Relaxed structures: Ti4ZnGe7

The amount of Si in Ti4ZnGe7 was varied, by putting it in place of one Ge atom (site 3 of 5) in cells of 48, 24 and 12 atoms. In each cell the atoms and the lattice relaxed.

Ti4ZnGe7 (I-4m2), relaxed in SCAN (VASP):
{"group": "I-4m2", "cell": {"a": 3.649, "c": 28.217}, "sites": [["Ge", "2b", 0, 0, 0.5], ["Ge", "2c", 0, 0.5, 0.25], ["Ge", "2d", 0, 0.5, 0.75], ["Ge", "4e", 0, 0, 0.3461], ["Ge", "4f", 0, 0.5, 0.5875], ["Ti", "4e", 0, 0, 0.1771], ["Ti", "4f", 0, 0.5, 0.0761], ["Zn", "2a", 0, 0, 0]]}

Ti4ZnGe7 (I-4m2), relaxed in HISS (our DFT code):
{"group": "I-4m2", "cell": {"a": 3.629, "c": 28.223}, "sites": [["Ge", "2b", 0, 0, 0.5], ["Ge", "2c", 0, 0.5, 0.25], ["Ge", "2d", 0, 0.5, 0.75], ["Ge", "4e", 0, 0, 0.3468], ["Ge", "4f", 0, 0.5, 0.5877], ["Ti", "4e", 0, 0, 0.1776], ["Ti", "4f", 0, 0.5, 0.0762], ["Zn", "2a", 0, 0, 0]]}

Ti4ZnGe7 (I-4m2), relaxed in HSE06 (our DFT code):
{"group": "I-4m2", "cell": {"a": 3.65, "c": 28.354}, "sites": [["Ge", "2b", 0, 0, 0.5], ["Ge", "2c", 0, 0.5, 0.25], ["Ge", "2d", 0, 0.5, 0.75], ["Ge", "4e", 0, 0, 0.3465], ["Ge", "4f", 0, 0.5, 0.5877], ["Ti", "4e", 0, 0, 0.1776], ["Ti", "4f", 0, 0.5, 0.0763], ["Zn", "2a", 0, 0, 0]]}

Si substituting for Ge (site 3 of 5) in Ti4ZnGe7 (I-4m2), 3.57% Si, relaxed in r2SCAN (our DFT code):
48
Lattice="-0.0005 -7.3048 0 7.3048 0.0005 0 -1.8261 1.8261 14.2337" pbc="T T T"
Ge 5.477 -5.48 0
Zn -0.001 -3.653 0
Zn 3.653 -3.652 -0.001
Ge 1.825 -1.827 0
Ge 5.479 -1.825 0.002
Zn 0 0 0.001
Zn 3.652 0 0
Ti 1.826 -3.653 2.161
Ti 5.478 -3.652 2.162
Ti 1.827 0.001 2.162
Ti 5.478 0.001 2.162
Ge 0 -5.478 2.504
Ge 3.652 -5.478 2.515
Ge 0 -1.826 2.52
Ge 3.652 -1.826 2.508
Ge 1.822 -5.479 4.361
Ge 5.482 -5.478 4.36
Ge 1.831 -1.826 4.361
Ge 5.473 -1.826 4.361
Ti 0 -3.65 5.061
Ti 3.652 -3.67 5.071
Ti 0 -0.002 5.061
Ti 3.652 0.018 5.071
Ge 0 -5.479 7.115
Si 3.652 -5.478 7.117
Ge 1.85 -3.676 7.117
Ge 5.454 -3.676 7.117
Ge 0 -1.826 7.117
Ge 3.652 -1.826 7.119
Ge 1.85 0.024 7.117
Ge 5.454 0.024 7.117
Ti 1.844 -5.478 9.163
Ti 5.46 -5.478 9.163
Ti 1.824 -1.826 9.173
Ti 5.481 -1.826 9.173
Ge 0 -3.658 9.873
Ge 3.652 -3.648 9.873
Ge 0 0.005 9.873
Ge 3.652 -0.004 9.873
Ge 0 -5.479 11.726
Ge 3.652 -5.478 11.718
Ge 0 -1.826 11.714
Ge 3.652 -1.826 11.729
Ti 1.826 -3.653 12.071
Ti 5.478 -3.652 12.071
Ti 1.827 0.001 12.072
Ti 5.478 0.001 12.073
Ge 0.001 -3.652 14.232

Si substituting for Ge (site 3 of 5) in Ti4ZnGe7 (I-4m2), 3.57% Si, relaxed in PBEsol (our DFT code):
48
Lattice="-0.0005 -7.2732 0.0001 7.2732 0.0005 0.0001 -1.8181 1.8181 14.0427" pbc="T T T"
Ge 1.819 -5.454 -0.001
Ge 5.453 -5.456 0
Zn -0.001 -3.637 0
Zn 3.637 -3.636 -0.001
Ge 1.817 -1.819 0
Ge 5.456 -1.817 0.001
Zn 0.001 0.001 0.001
Zn 3.636 0 0
Ti 1.819 -3.637 2.146
Ti 5.455 -3.637 2.148
Ti 1.819 0.001 2.147
Ti 5.455 0.001 2.147
Ge 0 -5.455 2.461
Ge 3.636 -5.455 2.471
Ge 0 -1.818 2.475
Ge 3.637 -1.818 2.462
Ge 1.814 -5.455 4.328
Ge 5.459 -5.455 4.327
Ge 1.824 -1.818 4.327
Ge 5.449 -1.818 4.327
Ti 3.636 -3.654 4.991
Ti 0 -3.633 4.982
Ti 0 -0.004 4.982
Ti 3.637 0.018 4.992
Ge 0 -5.455 7.02
Si 3.636 -5.455 7.021
Ge 1.841 -3.66 7.021
Ge 5.432 -3.659 7.021
Ge 0 -1.818 7.021
Ge 3.636 -1.818 7.023
Ge 1.841 0.023 7.021
Ge 5.432 0.023 7.021
Ti 1.836 -5.455 9.051
Ti 5.437 -5.455 9.052
Ti 1.815 -1.818 9.061
Ti 5.458 -1.818 9.061
Ge 0 -3.643 9.716
Ge 3.636 -3.632 9.715
Ge 0 0.006 9.716
Ge 3.636 -0.004 9.715
Ge 0 -5.455 11.581
Ge 3.636 -5.455 11.572
Ge 0 -1.818 11.568
Ge 3.637 -1.818 11.582
Ti 1.819 -3.637 11.896
Ti 5.454 -3.637 11.895
Ti 1.819 0.001 11.895
Ti 5.455 0.001 11.896

Si substituting for Ge (site 3 of 5) in Ti4ZnGe7 (I-4m2), 3.57% Si, relaxed in HSE06 (our DFT code):
48
Lattice="-0.0006 -7.2924 0.0002 7.2924 0.0006 0.0002 -1.8226 1.8226 14.16" pbc="T T T"
Ge 5.467 -5.471 0
Zn 3.647 -3.645 -0.001
Zn 7.291 -3.646 0
Ge 1.822 -1.824 0
Ge 5.47 -1.821 0.002
Zn 0.001 0.001 0.001
Zn 3.646 0 0
Ti 1.823 -3.647 2.166
Ti 5.469 -3.646 2.167
Ti 1.824 0.001 2.167
Ti 5.469 0.001 2.167
Ge 0 -5.469 2.484
Ge 3.646 -5.469 2.497
Ge 0 -1.823 2.499
Ge 3.646 -1.822 2.485
Ge 1.818 -5.47 4.359
Ge 5.474 -5.469 4.359
Ge 1.829 -1.823 4.357
Ge 5.463 -1.823 4.357
Ti 3.646 -3.665 5.047
Ti 0 -3.642 5.035
Ti 0 -0.005 5.035
Ti 3.647 0.018 5.047
Ge 0 -5.469 7.077
Si 3.646 -5.469 7.08
Ge 1.845 -3.669 7.08
Ge 5.446 -3.669 7.08
Ge 0 -1.823 7.08
Ge 3.646 -1.823 7.083
Ge 1.846 0.022 7.08
Ge 5.447 0.023 7.08
Ti 1.841 -5.469 9.114
Ti 5.45 -5.469 9.114
Ti 1.818 -1.823 9.125
Ti 5.474 -1.823 9.126
Ge 0 -3.653 9.804
Ge 3.646 -3.641 9.802
Ge 0 0.006 9.803
Ge 3.646 -0.005 9.802
Ge 0 -5.469 11.676
Ge 3.646 -5.469 11.664
Ge 0.001 -1.823 11.661
Ge 3.647 -1.823 11.677
Ti 1.824 -3.647 11.994
Ti 5.469 -3.646 11.993
Ti 1.824 0 11.994
Ti 5.469 0.001 11.995
Ge 0.001 -3.645 14.159

Si substituting for Ge (site 3 of 5) in Ti4ZnGe7 (I-4m2), 7.14% Si, relaxed in r2SCAN (our DFT code):
{"group": "C222", "cell": {"a": 5.159, "b": 28.441, "c": 5.159}, "sites": [["Ge", "2a", 0, 0, 0], ["Ge", "2b", 0, 0.5, 0], ["Ge", "2d", 0, 0, 0.5], ["Ge", "4g", 0, 0.1619, 0], ["Ge", "4h", 0, 0.3389, 0.5], ["Ge", "4k", 0.25, 0.25, 0.2506], ["Ge", "8l", 0.2487, 0.0965, 0.2486], ["Si", "2c", 0, 0.5, 0.5], ["Ti", "4g", 0, 0.326, 0], ["Ti", "4h", 0, 0.174, 0.5], ["Ti", "8l", 0.2471, 0.4283, 0.747], ["Zn", "4k", 0.25, 0.25, 0.7503]]}

Si substituting for Ge (site 3 of 5) in Ti4ZnGe7 (I-4m2), 7.14% Si, relaxed in PBEsol (our DFT code):
{"group": "C222", "cell": {"a": 5.137, "b": 28.044, "c": 5.137}, "sites": [["Ge", "2a", 0, 0, 0], ["Ge", "2b", 0, 0.5, 0], ["Ge", "2d", 0, 0, 0.5], ["Ge", "4g", 0, 0.1622, 0], ["Ge", "4h", 0, 0.3385, 0.5], ["Ge", "4k", 0.25, 0.25, 0.2506], ["Ge", "8l", 0.2487, 0.0956, 0.2487], ["Si", "2c", 0, 0.5, 0.5], ["Ti", "4g", 0, 0.3266, 0], ["Ti", "4h", 0, 0.1735, 0.5], ["Ti", "8l", 0.2472, 0.4279, 0.7471], ["Zn", "4k", 0.25, 0.25, 0.7504]]}

Si substituting for Ge (site 3 of 5) in Ti4ZnGe7 (I-4m2), 7.14% Si, relaxed in HSE06 (our DFT code):
{"group": "C222", "cell": {"a": 5.15, "b": 28.286, "c": 5.151}, "sites": [["Ge", "2a", 0, 0, 0], ["Ge", "2b", 0, 0.5, 0], ["Ge", "2d", 0, 0, 0.5], ["Ge", "4g", 0, 0.1622, 0], ["Ge", "4h", 0, 0.3386, 0.5], ["Ge", "4k", 0.25, 0.25, 0.2508], ["Ge", "8l", 0.2486, 0.0958, 0.2486], ["Si", "2c", 0, 0.5, 0.5], ["Ti", "4g", 0, 0.3266, 0], ["Ti", "4h", 0, 0.1735, 0.5], ["Ti", "8l", 0.2471, 0.4283, 0.7469], ["Zn", "4k", 0.25, 0.25, 0.7504]]}

Si substituting for Ge (site 3 of 5) in Ti4ZnGe7 (I-4m2), 14.3% Si, relaxed in r2SCAN (our DFT code):
12
Lattice="0 -3.6378 0 -3.6378 0 0 1.8189 1.8189 -14.1964" pbc="T T T"
Ti 0 -1.819 -12.032
Ge -1.819 0 -11.676
Ge 0 0 -9.823
Ti -1.819 -1.819 -9.12
Ge 0 -1.819 -7.098
Si -1.819 0 -7.098
Ti 0 0 -5.076
Ge -1.819 -1.819 -4.374
Ge -1.819 0 -2.52
Ti 0 -1.819 -2.164
Ge -1.819 -1.819 0
Zn 0 0 0

Si substituting for Ge (site 3 of 5) in Ti4ZnGe7 (I-4m2), 14.3% Si, relaxed in PBEsol (our DFT code):
12
Lattice="0 -3.6223 0 -3.6223 0 0 1.8111 1.8111 -14.0067" pbc="T T T"
Ti 0 -1.811 -11.857
Ge -1.811 0 -11.531
Ge 0 0 -9.666
Ti -1.811 -1.811 -9.01
Ge 0 -1.811 -7.003
Si -1.811 0 -7.003
Ti 0 0 -4.997
Ge -1.811 -1.811 -4.34
Ge -1.811 0 -2.476
Ti 0 -1.811 -2.15
Ge -1.811 -1.811 0
Zn 0 0 0

Si substituting for Ge (site 3 of 5) in Ti4ZnGe7 (I-4m2), 14.3% Si, relaxed in SCAN (VASP):
12
Lattice="0 -3.6278 0 -3.6278 0 0 1.8139 1.8139 -14.0662" pbc="T T T"
Ti 0 -1.814 -11.909
Ge -1.814 0 -11.582
Ge 0 0 -9.704
Ti -1.814 -1.814 -9.045
Ge 0 -1.814 -7.033
Si -1.814 0 -7.033
Ti 0 0 -5.021
Ge -1.814 -1.814 -4.362
Ge -1.814 0 -2.484
Ti 0 -1.814 -2.157
Ge -1.814 -1.814 0
Zn 0 0 0

Si substituting for Ge (site 3 of 5) in Ti4ZnGe7 (I-4m2), 14.3% Si, relaxed in HISS (our DFT code):
12
Lattice="0 -3.6118 0 -3.6118 0 0 1.8059 1.8059 -14.052" pbc="T T T"
Ti 0 -1.806 -11.898
Ge -1.806 0 -11.567
Ge 0 0 -9.712
Ti -1.806 -1.806 -9.03
Ge 0 -1.806 -7.026
Si -1.806 0 -7.026
Ti 0 0 -5.022
Ge -1.806 -1.806 -4.34
Ge -1.806 0 -2.485
Ti 0 -1.806 -2.154
Ge -1.806 -1.806 0
Zn 0 0 0

Si substituting for Ge (site 3 of 5) in Ti4ZnGe7 (I-4m2), 14.3% Si, relaxed in HSE06 (our DFT code):
12
Lattice="0 -3.632 0 -3.632 0 0 1.816 1.816 -14.1202" pbc="T T T"
Ti 0 -1.816 -11.953
Ge -1.816 0 -11.623
Ge 0 0 -9.752
Ti -1.816 -1.816 -9.071
Ge 0 -1.816 -7.06
Si -1.816 0 -7.06
Ti 0 0 -5.049
Ge -1.816 -1.816 -4.368
Ge -1.816 0 -2.497
Ti 0 -1.816 -2.167
Ge -1.816 -1.816 0
Zn 0 0 0
